Relaxed structures: Ti2GaAs3

In Ti2GaAs3, one Ga atom in 4 was replaced by Be, Si or Cd. All runs used one cell of 24 atoms, in which the atoms and the lattice relaxed.

Ti2GaAs3 (P-6m2), relaxed in MS2 (GPAW):
{"group": "P-6m2", "cell": {"a": 3.553, "c": 10.07}, "sites": [["As", "1e", "2/3", "1/3", 0], ["As", "2g", 0, 0, 0.3118], ["Ga", "1d", "1/3", "2/3", 0.5], ["Ti", "2h", "1/3", "2/3", 0.1593]]}

Ti2GaAs3 (P-6m2), relaxed in LDA (CP2K):
{"group": "P-6m2", "cell": {"a": 3.555, "c": 9.563}, "sites": [["As", "1e", "2/3", "1/3", 0], ["As", "2g", 0, 0, 0.3188], ["Ga", "1d", "1/3", "2/3", 0.5], ["Ti", "2h", "1/3", "2/3", 0.1633]]}

Be substituting for Ga in Ti2GaAs3 (P-6m2), 1 in 4, relaxed in PBE (GPAW):
{"group": "P-6m2", "cell": {"a": 7.5, "c": 8.978}, "sites": [["As", "1e", "2/3", "1/3", 0], ["As", "2h", "1/3", "2/3", 0.3128], ["As", "3j", 0.1682, 0.3364, 0], ["As", "6n", 0.3193, 0.1596, 0.3316], ["Be", "1b", 0, 0, 0.5], ["Ga", "3k", 0.0091, 0.5046, 0.5], ["Ti", "2g", 0, 0, 0.169], ["Ti", "6n", 0.506, 0.012, 0.1751]]}

Si substituting for Ga in Ti2GaAs3 (P-6m2), 1 in 4, relaxed in PBE (GPAW):
{"group": "P3m1", "cell": {"a": 7.229, "c": 10.571}, "sites": [["As", "1b", "1/3", "2/3", 0.2902], ["As", "1b", "1/3", "2/3", 0.7026], ["As", "1c", "2/3", "1/3", 0.9951], ["As", "3d", "1/6", 0.3333, 0.0032], ["As", "3d", 0.3328, 0.1664, 0.2957], ["As", "3d", 0.3398, 0.1699, 0.7068], ["Ga", "3d", 0.0028, 0.5014, 0.4733], ["Si", "1a", 0, 0, 0.5958], ["Ti", "1a", 0, 0, 0.1568], ["Ti", "1a", 0, 0, 0.8579], ["Ti", "3d", 0.0108, 0.5054, 0.8498], ["Ti", "3d", 0.5029, 0.0057, 0.1502]]}

Cd substituting for Ga in Ti2GaAs3 (P-6m2), 1 in 4, relaxed in PBE (GPAW):
{"group": "P-6m2", "cell": {"a": 7.295, "c": 10.055}, "sites": [["As", "1e", "2/3", "1/3", 0], ["As", "2h", "1/3", "2/3", 0.3016], ["As", "3j", 0.1635, 0.327, 0], ["As", "6n", 0.3434, 0.1717, 0.3065], ["Cd", "1b", 0, 0, 0.5], ["Ga", "3k", 0.0125, 0.5062, 0.5], ["Ti", "2g", 0, 0, 0.1684], ["Ti", "6n", 0.003, 0.5015, 0.1545]]}

Cd substituting for Ga in Ti2GaAs3 (P-6m2), 1 in 4, relaxed in MS2 (GPAW):
{"group": "P-6m2", "cell": {"a": 7.19, "c": 9.903}, "sites": [["As", "1e", "2/3", "1/3", 0], ["As", "2h", "1/3", "2/3", 0.307], ["As", "3j", 0.1631, 0.3262, 0], ["As", "6n", 0.3441, 0.1721, 0.3127], ["Cd", "1b", 0, 0, 0.5], ["Ga", "3k", 0.0142, 0.5071, 0.5], ["Ti", "2g", 0, 0, 0.1714], ["Ti", "6n", 0.0029, 0.5014, 0.1566]]}

Cd substituting for Ga in Ti2GaAs3 (P-6m2), 1 in 4, relaxed in LDA (CP2K):
{"group": "P-6m2", "cell": {"a": 7.124, "c": 9.718}, "sites": [["As", "1e", "2/3", "1/3", 0], ["As", "2h", "1/3", "2/3", 0.3087], ["As", "3j", 0.1632, 0.3263, 0], ["As", "6n", 0.3441, 0.172, 0.3126], ["Cd", "1b", 0, 0, 0.5], ["Ga", "3k", 0.0119, 0.506, 0.5], ["Ti", "2g", 0, 0, 0.1712], ["Ti", "6n", 0.0034, 0.5017, 0.1571]]}
